Relaxed structures: amorphous Nb85La8Si7 oxide

A learned potential made each cell by melting and quenching, and DFT then relaxed it at 0 K.

A cell of the glass, with its volume free (La2Nb26O72Si2), relaxed in r2SCAN+rVV10:
102
Lattice="11.4955 0 0 0 11.4955 0 0 0 11.4955" pbc="T T T"
O 4.644 4.807 0.021
O 3.486 10.821 0.147
Nb 8.331 2.721 0.175
O 6.218 2.192 0.253
Nb 7.333 8.073 0.45
O 3.313 1.901 0.589
O 10.135 3.187 0.561
O 3.278 7.973 0.723
O 1.492 4.381 0.782
O 7.31 4.355 1.107
Si 10.273 6.987 1.146
O 6.078 6.897 1.167
Nb 2.158 0.792 1.488
Nb 5.651 4.95 1.535
O 8.747 7.447 1.506
O 1.155 10.548 1.532
O 6.84 9.556 1.644
O 0.746 1.89 1.677
Nb 0.021 3.882 1.656
O 11.308 8.119 1.67
O 5.446 0.28 1.784
O 10.63 5.583 1.796
O 8.048 1.837 1.976
O 5.071 3.285 2.433
Nb 3.623 7.791 2.501
Nb 6.329 1.919 2.64
O 3.961 9.807 2.718
Nb 0.643 9.353 2.811
O 4.146 6.053 2.917
Nb 5.739 10.151 3.038
O 2.919 0.763 3.158
O 1.977 8.071 3.377
O 5.447 8.099 3.418
O 0.043 3.875 3.573
O 6.545 5.292 3.606
O 10.484 9.681 3.677
O 6.123 0.371 4.025
O 7.031 2.791 4.179
Nb 5.761 6.569 4.527
O 1.202 10.594 4.469
O 1.139 1.964 4.899
Nb 2.347 0.593 4.995
O 6.184 9.773 5.038
O 4.227 1.612 5.115
O 9.502 2.436 5.15
Nb 11.111 3.277 5.304
O 7.202 7.342 5.467
Nb 10.708 10.196 5.528
O 3.292 4.338 5.629
Nb 7.668 2.737 5.923
O 4.445 6.504 5.947
O 3.74 10.771 5.883
Nb 5.481 11.463 5.94
O 8.889 9.935 5.969
O 10.576 4.86 6.092
O 11.142 0.306 6.349
O 7.257 1.075 6.398
O 5.913 3.568 6.414
Nb 4.149 2.999 6.479
O 0.041 8.914 6.469
Nb 7.328 8.923 6.589
O 2.421 1.372 6.923
O 1.387 5.438 6.954
Nb 3.182 5.845 7.205
O 0.027 2.891 7.325
O 6.486 10.434 7.392
O 4.863 1.064 7.511
O 8.423 3.608 7.482
O 2.352 7.703 7.508
O 5.943 7.945 7.763
Nb 0.319 1.127 8.048
Nb 11.32 5.114 7.994
O 8.467 8.406 8.033
O 3.529 3.993 8.084
O 1.447 10.706 8.057
Nb 1.042 8.791 8.277
Nb 3.275 0.434 8.472
O 6.682 5.335 8.471
O 11.387 7.035 8.458
Si 8.112 4.61 8.712
O 9.378 5.685 8.675
O 10.348 0.722 8.942
O 4.004 6.291 8.964
O 3.883 10.232 8.999
Nb 5.805 6.88 9.189
O 10.732 9.234 9.176
La 8.34 10.944 9.345
O 1.715 1.385 9.376
O 0.67 4.423 9.409
Nb 9.638 7.699 9.449
O 4.176 1.508 9.794
O 1.94 8.714 10.006
O 8.133 3.797 10.088
O 7.49 6.953 10.294
La 2.855 3.687 10.434
O 5.332 8.359 10.528
O 6.21 11.104 10.503
O 8.617 9.065 10.709
Nb 3.615 9.235 10.663
O 8.526 1.141 10.84
O 10.348 6.927 11.028
Nb 5.132 0.776 11.332

A cell of the glass, with its volume free (La3Nb25O71Si2), relaxed in r2SCAN+rVV10:
101
Lattice="11.6374 0 0 0 11.6374 0 0 0 11.6374" pbc="T T T"
O 4.645 8.717 0.004
O 2.771 10.567 0.004
O 5.766 11.171 0.091
Nb 10.361 11.247 0.222
O 10.63 3.652 0.327
O 3.86 3.766 0.411
O 1.052 5.42 0.398
Nb 4.848 7.008 0.36
O 8.894 7.539 0.8
O 0.314 0.466 0.986
Nb 6.774 0.892 1.033
O 8.526 0.417 1.069
Nb 4.243 10.678 1.156
Nb 2.472 4.423 1.406
O 3.174 6.57 1.446
O 1.756 8.538 1.441
O 1.401 2.937 1.567
O 10.124 10.118 1.845
O 6.677 2.711 1.937
O 5.979 6.847 1.881
O 3.123 0.326 2.155
Nb 10.678 3.533 2.271
Nb 9.257 8.53 2.344
O 4.349 9.37 2.45
O 5.763 0.197 2.478
Nb 1.395 0.99 2.531
O 8.965 3.849 2.992
O 0.004 4.874 2.98
Nb 2.738 8.062 3.019
O 11.154 2.019 3.178
O 3.072 4.471 3.158
O 7.562 8.65 3.175
O 10.296 7.612 3.455
Nb 7.1 3.413 3.569
Nb 6.135 7.391 3.707
O 0.76 11.487 3.731
O 4.303 7.167 3.837
O 7.148 5.702 4.012
O 1.562 7.142 3.991
O 2.107 2.19 4.081
O 5.323 3.698 4.284
O 2.608 9.569 4.349
O 7.3 1.772 4.382
Nb 3.453 3.368 4.703
La 11.386 6.097 4.944
La 5.671 11.593 4.863
O 5.846 9.17 5.069
La 0.123 1.304 5.551
O 9.482 0.898 5.664
O 4.116 1.79 5.789
O 7.913 3.783 5.753
O 6.051 6.88 5.821
O 9.208 6.46 5.937
O 11.617 3.815 6.021
O 2.688 4.439 5.981
Nb 7.658 5.629 5.99
Nb 2.56 9.772 6.155
O 1.858 11.526 6.296
Nb 8.192 1.853 6.44
Si 5.409 8.319 6.393
O 3.815 8.351 6.595
O 4.182 10.934 6.71
O 6.843 0.698 6.766
O 1.118 8.85 6.98
O 0.703 6.119 7.231
Nb 3.333 0.927 7.391
O 1.83 2.287 7.358
Nb 1.238 4.12 7.376
O 6.197 8.554 7.795
O 11.153 0.614 7.894
O 7.299 5.658 7.89
O 9.076 2.367 8.059
O 4.636 6.481 8.417
Nb 0.734 7.663 8.456
O 4.373 1.747 8.712
O 2.552 4.708 8.685
O 11.406 3.772 8.93
Nb 6.47 6.991 8.885
O 10.689 8.113 8.938
O 2.464 11.476 8.854
Nb 10.652 1.765 9.115
Si 3.821 5.435 9.341
O 8.027 7.817 9.634
O 4.845 4.226 9.687
O 0.777 6.188 9.813
O 1.853 8.374 9.86
O 0.723 1.717 10.15
O 9.827 5.848 10.415
Nb 1.702 0.124 10.504
Nb 4.55 2.531 10.512
O 9.776 0.927 10.554
Nb 11.273 4.827 10.579
O 0.116 10.679 10.621
O 3.373 6.264 10.69
O 6.078 6.443 10.671
Nb 9.571 7.976 10.651
O 9.403 9.785 10.953
O 3.226 1.389 11.11
O 6.197 2.013 11.127
Nb 1.56 7.376 11.513
O 11.414 7.795 11.582

A cell of the glass, with its volume free (La2Nb26O72Si2), relaxed in r2SCAN+rVV10:
102
Lattice="11.4058 0 0 0 11.4058 0 0 0 11.4058" pbc="T T T"
O 9.867 9.784 0.243
O 3.384 2.566 0.403
O 5.708 4.278 0.353
O 0.369 7.749 0.395
Nb 1.75 3.683 0.615
O 1.693 10.013 0.8
O 10.226 5.551 0.863
Nb 5.74 6.145 0.891
O 7.558 9.333 0.857
Nb 5.127 2.338 0.973
O 7.679 6.391 1.109
O 7.199 2.42 1.783
O 4.951 0.611 1.851
O 1.239 5.07 1.858
O 4.139 6.358 1.9
O 1.31 2.135 2.066
Nb 11.402 6.508 2.076
O 9.792 7.874 2.231
Nb 7.966 8.219 2.235
O 4.66 3.381 2.523
O 6.094 7.64 2.476
Nb 1.629 9.765 2.577
O 10.017 1.687 2.855
O 0.9 8.088 3.081
O 3.555 9.19 3.066
O 0.021 10.651 3.082
Nb 8.217 2.375 3.263
O 2.387 0.021 3.371
Nb 0.361 1.344 3.393
Nb 4.294 0.006 3.483
Nb 4.441 7.5 3.475
O 10.746 6.017 3.751
O 8.085 9.43 3.784
O 8.935 4.067 3.863
O 7.888 0.658 4.097
O 2.927 6.596 4.129
O 5.319 5.349 4.219
O 8.345 6.96 4.248
O 5.599 10.302 4.241
O 6.683 2.904 4.448
O 0.431 3.023 4.427
Nb 4.639 3.566 4.357
O 4.397 1.491 4.5
La 10.385 8.715 4.65
O 2.89 3.961 4.759
Nb 9.176 5.576 5.027
Nb 7.272 10.628 5.146
O 0.642 0.481 5.247
O 5.345 7.538 5.191
Si 2.509 6.628 5.684
O 1.158 5.721 5.794
Nb 1.325 3.694 5.931
O 2.23 8.183 6.014
O 7.493 5.151 6.072
Nb 5.712 5.873 6.148
O 8.95 10.231 6.128
O 6.507 0.803 6.285
O 8.8 2.354 6.298
O 5.29 3.822 6.321
O 10.227 6.882 6.292
Nb 6.895 2.553 6.392
O 2.42 2.241 6.525
O 10.09 4.514 6.743
O 3.668 5.964 6.655
O 6.282 9.743 6.681
O 11.402 2.408 6.794
O 11.388 9.369 6.931
Nb 1.273 0.769 6.959
O 2.54 10.772 7.142
Si 9.961 2.962 7.264
Nb 11.347 5.992 7.709
O 6.044 6.842 7.783
Nb 2.24 9.025 7.806
Nb 9.912 10.066 7.833
O 1.054 4.481 7.868
O 11 0.269 8.016
O 1.351 7.146 8.24
Nb 6.289 8.74 8.203
O 8.183 8.8 8.205
O 7.074 2.862 8.259
O 3.942 8.519 8.34
O 9.885 2.634 8.84
O 1.558 1.557 8.907
O 4.95 4.358 9.061
La 3.478 6.111 9.179
O 10.342 5.867 9.315
O 8.831 11.025 9.334
O 10.342 8.975 9.4
O 1.473 9.46 9.471
Nb 11.37 1.598 9.74
Nb 6.359 3.576 9.823
O 6.429 9.571 9.86
O 7.921 4.614 10.273
O 8.445 7.545 10.393
Nb 8.421 9.518 10.365
O 5.921 1.945 10.681
O 5.267 6.863 10.74
O 0.023 0.122 10.776
O 2.411 4.874 10.829
Nb 9.117 5.921 10.807
O 0.315 3.02 11.041
Nb 0.187 9.419 10.952

A cell of the glass, with its volume free (La3Nb25O71Si2), relaxed in r2SCAN+rVV10:
101
Lattice="11.4259 0 0 0 11.4259 0 0 0 11.4259" pbc="T T T"
Si 4.667 1.571 0.104
O 10.217 8.523 0.145
O 5.915 2.559 0.341
La 8.073 7.669 0.442
La 8.505 0.759 0.567
O 10.851 11.364 0.632
O 3.119 4.397 0.695
O 6.352 5.769 0.68
O 3.572 9.495 0.904
O 7.534 9.916 1.072
Nb 5.683 10.075 1.337
Nb 0.429 1.422 1.524
O 3.92 1.766 1.59
O 1.048 9.373 1.578
O 5.847 8.173 1.913
O 6.461 0.501 2.006
O 7.916 2.903 1.964
O 10.17 1.799 2.221
Nb 3.225 3.511 2.214
Nb 5.523 6.329 2.24
O 1.595 0.257 2.308
O 9.027 6.349 2.289
O 1.371 2.961 2.522
Nb 2.55 9.924 2.542
Nb 6.168 2.305 2.586
O 5.177 3.982 2.618
O 3.704 6.338 2.677
O 4.593 10.448 2.934
O 10.726 4.142 3.31
Nb 9.162 3.102 3.501
O 6.599 6.373 3.744
O 2.68 8.469 3.654
O 8.6 8.512 3.798
O 4.967 1.482 3.978
O 2.875 4.25 4
Nb 8.546 6.421 4.003
O 1.03 5.939 4.069
O 7.342 2.22 4.226
Nb 0.87 3.979 4.416
Nb 2.75 6.566 4.384
O 8.378 4.585 4.458
O 2.791 11.229 4.451
O 6.215 9.82 4.803
Nb 4.923 11.267 4.813
O 9.691 1.988 4.881
O 1.086 2.102 4.982
O 8.669 11.064 5.124
Nb 7.974 9.291 5.293
O 9.898 6.607 5.44
O 4 5.9 5.602
Nb 8.1 1.291 5.825
Nb 2.044 0.806 5.888
O 10.848 4.11 5.862
O 6.359 0.621 6.001
O 2.081 7.619 5.968
O 7.459 7.638 6.111
O 3.359 2.209 6.21
O 1.784 4.499 6.195
O 5.644 3.899 6.339
Nb 3.584 4.11 6.524
O 3.943 10.845 6.505
O 0.482 11.343 6.461
Nb 10.274 5.464 6.915
O 9.366 9.328 6.933
O 8.215 2.776 7.21
O 8.327 5.618 7.407
O 9.445 0.673 7.467
Nb 6.902 4.201 7.609
Nb 1.616 7.65 7.704
Nb 10.616 10.471 7.669
O 0.797 9.256 7.821
O 0.174 6.414 7.872
Nb 7.243 7.339 8.042
O 2.56 0.685 8.121
O 6.499 9.138 8.145
Si 3.919 11.218 8.081
O 3.577 4.324 8.31
O 5.991 6.022 8.392
O 5.33 0.469 8.538
O 10.126 4.158 8.465
Nb 9.863 2.344 8.582
O 0.264 1.777 8.748
O 3.137 7.472 8.765
O 3.9 9.965 9.111
O 6.439 3.529 9.187
O 8.264 7.451 9.529
Nb 6.137 10.424 9.506
O 10.665 10.367 9.513
Nb 1.79 1.425 9.886
O 7.711 11.081 9.996
O 9.203 2.116 10.211
O 3.619 2.06 10.376
La 4.781 4.719 10.357
Nb 3.502 8.465 10.503
O 1.589 8.599 10.567
O 1.685 11.276 10.649
O 5.639 9.051 10.841
O 4.02 6.895 11.16
O 5.139 0.022 11.285
Nb 0.12 9.665 11.27
O 0.93 2.334 11.36

A cell of the glass, with its volume free (La2Nb26O72Si2), relaxed in r2SCAN+rVV10:
102
Lattice="11.4112 0 0 0 11.4112 0 0 0 11.4112" pbc="T T T"
O 3.398 1.734 0.087
O 7.502 4.217 0.091
O 1.51 4.201 0.349
O 9.272 6.943 0.399
O 9.86 1.258 0.632
Nb 1.654 6.126 0.597
O 3.394 6.352 0.638
Nb 1.467 9.665 0.618
O 5.204 8.291 0.735
Nb 4.707 10.033 0.722
Nb 4.594 2.845 1.17
Nb 1.649 2.038 1.297
Nb 8.83 5.25 1.297
Nb 5.388 6.432 1.414
O 8.831 3.225 1.698
O 4.943 4.63 1.753
O 1.709 0.211 1.88
O 7.202 6.183 1.878
O 11.365 9.254 1.886
O 2.872 9.398 1.941
O 6.412 10.294 1.949
O 4.305 0.068 2.073
O 5.961 1.974 2.068
O 0.175 2.532 2.305
O 3.028 2.864 2.304
O 1.068 6.218 2.362
Nb 9.788 1.677 2.551
O 9.99 5.459 2.687
O 8.098 0.751 2.96
Nb 6.298 0.302 3.066
O 4.612 7.075 3.112
O 10.758 0.141 3.334
Nb 3.014 10.909 3.417
Nb 11.092 9.754 3.633
Nb 11.401 5.992 4.009
O 9.543 2.712 4.148
O 4.115 9.5 4.222
O 11.168 7.739 4.33
O 1.488 9.681 4.26
O 4.63 0.481 4.45
O 9.388 9.603 4.533
O 2.097 0.767 4.565
O 7.675 4.672 4.575
O 7.64 7.404 4.756
Nb 4.462 7.58 4.89
O 6.76 10.718 4.85
Si 9.053 3.917 5.071
O 1.353 5.241 5.118
O 10.183 5.089 5.203
Si 7.176 5.982 5.418
O 5.544 6.103 5.513
Nb 7.823 9.189 5.459
O 2.795 7.693 5.678
Nb 4.915 10.598 5.928
O 6.08 2.395 6.028
O 5.636 8.738 5.988
O 0.905 2.633 6.304
Nb 1.685 0.971 6.405
Nb 1.504 9.091 6.437
O 0.522 10.701 6.356
O 8.881 3.374 6.601
O 3.461 4.129 6.636
O 3.084 10.422 6.557
Nb 1.723 4.431 6.835
O 7.945 5.907 6.844
O 0.179 7.899 6.982
O 3.367 1.546 7.091
O 8.128 9.43 7.175
Nb 5.008 2.895 7.29
O 5.539 10.952 7.586
O 1.731 6.073 7.806
Nb 8.803 4.638 8.014
O 5.71 4.538 8.166
O 1.962 8.832 8.397
O 1.171 0.67 8.458
O 10.527 4.969 8.496
O 1.395 3.647 8.689
O 5.407 1.833 8.758
Nb 0.804 7.395 8.808
O 9.722 11.322 9.032
La 7.354 11.058 9.136
O 7.933 3.511 9.244
O 10.451 7.977 9.314
La 3.62 0.5 9.375
O 7.948 6.071 9.367
O 10.25 2.48 9.648
Nb 11.183 0.678 9.716
Nb 6.259 4.644 9.977
Nb 8.811 7.556 10.117
Nb 0.273 3.916 10.152
O 0.79 5.893 10.178
O 7.79 9.017 10.227
O 5.458 10.827 10.653
O 7.517 1.396 10.771
O 5.016 3.549 10.798
O 0.838 2.061 10.918
O 5.741 6.165 10.885
O 0.379 10.763 10.934
O 3.033 10.24 11.009
Nb 8.746 2.635 11.103
O 1.318 8.007 11.148
O 10.101 4.458 11.276

A cell of the glass, with its volume free (La3Nb25O71Si2), relaxed in r2SCAN+rVV10:
101
Lattice="11.6695 0 0 0 11.6695 0 0 0 11.6695" pbc="T T T"
O 2.212 11.219 0.02
O 2.971 7.909 0.077
Nb 6.154 11.556 0.225
Nb 11.053 7.789 0.321
O 3.214 4.886 0.602
O 7.311 9.899 0.571
Nb 3.951 6.564 0.749
O 9.532 8.862 0.743
O 0.638 9.023 0.8
Nb 7.512 7.847 0.919
O 4.607 10.602 0.905
Nb 0.67 11.064 0.868
O 5.752 7.297 1.009
O 0.283 1.26 1.255
O 11.014 6.193 1.34
O 9.577 0.097 1.475
La 1.991 3.156 1.642
O 8.358 6.293 1.845
O 6.181 0.619 2.038
O 11.118 3.645 2.19
O 3.208 1.255 2.275
Nb 10.373 1.739 2.463
Si 11.254 5.215 2.614
Nb 4.359 11.613 2.552
O 3.52 6.609 2.655
O 0.798 10.717 2.834
O 1.177 5.441 2.918
O 8.561 2.126 3.03
O 7.594 8.374 2.954
O 1.466 8.069 3.375
O 3.588 10.123 3.419
Si 2.169 6.618 3.522
Nb 8.152 6.351 3.725
O 6.054 2.895 3.841
O 7.942 11.094 3.838
O 10.295 5.572 3.865
Nb 7.191 1.254 4.027
O 11.014 1.255 3.961
O 6.292 6.011 4.033
O 2.013 3.108 4.08
Nb 1.652 9.782 4.216
O 5.296 0.158 4.345
Nb 7.871 9.394 4.596
O 8.23 4.742 4.885
Nb 5.973 4.343 4.987
O 8.771 7.58 4.951
O 2.354 6.321 5.104
O 4.181 4.412 5.285
O 6.163 9.334 5.312
O 3.456 8.689 5.376
Nb 4.528 10.383 5.429
O 2.596 11.253 5.366
O 7.506 1.556 5.74
O 0.734 9.395 5.718
Nb 2.508 3.335 5.78
Nb 10.035 4.701 5.849
O 0.241 4.335 6.074
O 8.945 9.812 6.1
O 3.747 1.96 6.193
Nb 2.911 7.396 6.644
O 6.478 3.909 6.753
O 1.395 2.034 6.852
O 9.294 3.396 6.871
Nb 2.561 0.616 7.074
O 10.269 6.005 7.119
O 4.424 11.051 7.071
O 1.011 7.254 7.307
O 2.387 4.642 7.353
O 4.319 6.509 7.508
O 7.059 10.377 7.744
O 1.139 11.119 7.671
Nb 7.596 2.712 7.811
Nb 0.623 5.377 7.844
O 2.863 8.836 7.906
Nb 8.743 9.252 7.924
Nb 0.793 9.305 7.982
O 8.111 7.595 8.1
O 10.607 9.031 8.094
O 8.585 1.091 8.328
O 6.127 1.563 8.582
Nb 7.192 0.006 9.011
O 3.216 0.685 8.957
O 11.285 4.628 9.097
Nb 3.727 5.463 9.05
O 4.307 3.658 9.183
O 7.861 3.824 9.195
La 9.104 5.831 9.354
O 1.988 5.928 9.388
O 1.166 9.335 9.739
O 8.685 10.218 9.689
Nb 3.951 2.027 10.062
O 5.657 10.871 10.131
O 10.883 7.232 10.302
La 3.39 9.687 10.275
O 4.627 6.292 10.384
O 7.849 0.48 11.045
O 8.006 7.147 11
O 2.561 2.449 11.072
O 10.965 10.879 11.142
O 5.215 1.52 11.359
Nb 9.161 10.731 11.642
